Relaxed surfaces of FeCoB2 (P21/m)

Miller indices refer to the conventional cell with roughly a = 5.3 Å, b = 3.0 Å, c = 4.0 Å, beta = 90.3°. A slab's termination, or an adsorbate's site, needn't be the most stable one. Unless it was free, the lattice is the bulk crystal's, which may come from another functional.

A (210) slab (40 B, 20 Co and 20 Fe atoms), relaxed in r2SCAN:
80
Lattice="7.9694 0 0 -0.103 7.9483 0 0 0 22.774" pbc="T T F"
B 0.472 6.611 7.139
B 4.457 6.611 7.139
B 1.466 2.565 7.158
B 5.451 2.565 7.158
Fe 0.459 4.5 7.274
Fe 4.444 4.5 7.274
Co 1.501 0.474 7.37
Co 5.485 0.474 7.37
B 2.43 3.963 7.537
B 6.415 3.963 7.537
B 3.503 0.02 7.604
B 7.488 0.02 7.604
Fe 3.497 2.164 7.666
Fe 7.482 2.164 7.666
Co 2.472 6.106 7.68
Co 6.457 6.106 7.68
B 0.509 0.855 9.035
B 4.494 0.855 9.035
B 1.566 4.802 9.026
B 5.55 4.802 9.026
Fe 0.479 6.665 9.244
Fe 4.464 6.665 9.244
Co 1.507 2.713 9.254
Co 5.492 2.713 9.254
Fe 3.524 4.319 9.54
Fe 7.509 4.319 9.54
Co 2.576 0.333 9.619
Co 6.561 0.333 9.619
B 2.46 6.191 9.748
B 6.444 6.191 9.748
B 3.528 2.178 9.799
B 7.513 2.178 9.799
B 0.535 3.064 11.047
B 4.52 3.064 11.047
Co 1.514 4.904 11.128
Co 5.499 4.904 11.128
B 1.543 7.032 11.05
B 5.528 7.032 11.05
Fe 0.594 0.944 11.188
Fe 4.579 0.944 11.188
Co 2.574 2.578 11.646
Co 6.558 2.578 11.646
Fe 3.493 6.538 11.586
Fe 7.478 6.538 11.586
B 2.545 0.45 11.724
B 6.53 0.45 11.724
B 3.553 4.418 11.727
B 7.537 4.418 11.727
B 1.628 1.291 13.026
B 5.613 1.291 13.026
B 0.56 5.304 12.975
B 4.544 5.304 12.975
Fe 0.564 3.163 13.234
Fe 4.548 3.163 13.234
Co 1.511 7.149 13.155
Co 5.496 7.149 13.155
Fe 3.608 0.817 13.53
Fe 7.593 0.817 13.53
Co 2.581 4.769 13.52
Co 6.565 4.769 13.52
B 2.522 2.68 13.748
B 6.507 2.68 13.748
B 3.579 6.627 13.739
B 7.563 6.627 13.739
Co 1.616 1.377 15.094
Co 5.601 1.377 15.094
Fe 0.591 5.318 15.108
Fe 4.575 5.318 15.108
B 1.658 3.519 15.237
B 5.643 3.519 15.237
B 0.585 7.463 15.17
B 4.57 7.463 15.17
Co 2.587 7.008 15.404
Co 6.572 7.008 15.404
Fe 3.628 2.982 15.5
Fe 7.613 2.982 15.5
B 3.616 0.872 15.635
B 7.6 0.872 15.635
B 2.622 4.918 15.616
B 6.606 4.918 15.616

A (210) slab with F added as an adsorbate (40 B, 20 Co, 1 F and 20 Fe atoms, net moment 0.1 μB), relaxed in r2SCAN with the first 40 atoms held:
81
Lattice="-0.103 7.9483 0 -7.9694 0 0 0 0 22.774" pbc="T T F"
B -6.503 2.565 5.908
B -2.519 2.565 5.908
B -7.497 6.611 5.889
B -3.513 6.611 5.889
Fe -7.51 4.5 6.024
Fe -3.525 4.5 6.024
Co -6.469 0.474 6.12
Co -2.484 0.474 6.12
B -5.539 3.963 6.287
B -1.555 3.963 6.287
B -4.467 0.02 6.354
B -0.482 0.02 6.354
Fe -4.472 2.164 6.416
Fe -0.488 2.164 6.416
Co -5.498 6.106 6.43
Co -1.513 6.106 6.43
B -7.46 0.855 7.785
B -3.476 0.855 7.785
B -6.404 4.802 7.776
B -2.419 4.802 7.776
Co -6.462 2.713 8.004
Co -2.478 2.713 8.004
Fe -7.49 6.665 7.994
Fe -3.505 6.665 7.994
Fe -4.445 4.319 8.29
Fe -0.461 4.319 8.29
Co -5.393 0.333 8.369
Co -1.408 0.333 8.369
B -4.441 2.178 8.549
B -0.457 2.178 8.549
B -5.51 6.191 8.498
B -1.525 6.191 8.498
B -7.434 3.064 9.797
B -3.45 3.064 9.797
B -6.427 7.032 9.8
B -2.442 7.032 9.8
Fe -7.375 0.944 9.938
Fe -3.39 0.944 9.938
Co -6.455 4.904 9.878
Co -2.471 4.904 9.878
Fe -4.476 6.536 10.339
Fe -0.495 6.542 10.346
Co -5.403 2.582 10.387
Co -1.412 2.582 10.387
B -5.409 0.451 10.481
B -1.441 0.452 10.455
B -4.412 4.412 10.481
B -0.432 4.422 10.476
B -2.351 1.305 11.743
B -7.405 5.303 11.725
B -3.417 5.305 11.727
B -6.331 1.301 11.755
Co -6.449 7.164 11.921
Co -2.48 7.178 11.926
Fe -7.408 3.167 11.976
Fe -3.419 3.154 11.981
Fe -0.366 0.804 12.246
Fe -4.37 0.822 12.349
Co -5.386 4.778 12.265
Co -1.409 4.777 12.268
B -5.453 2.673 12.498
B -1.457 2.69 12.472
B -4.386 6.625 12.496
B -0.399 6.621 12.486
Co -6.388 1.332 13.8
Co -2.327 1.322 13.772
Fe -7.388 5.291 13.855
Fe -3.401 5.279 13.862
B -7.38 7.431 13.937
B -3.398 7.428 13.909
B -6.325 3.486 13.976
B -2.322 3.48 13.963
Fe -0.36 2.948 14.237
Fe -4.347 2.992 14.223
Co -5.384 6.951 14.155
Co -1.389 6.965 14.156
B -0.38 0.833 14.361
B -5.365 4.877 14.377
B -1.368 4.876 14.369
B -4.336 0.757 14.695
F -4.304 1.083 16.02
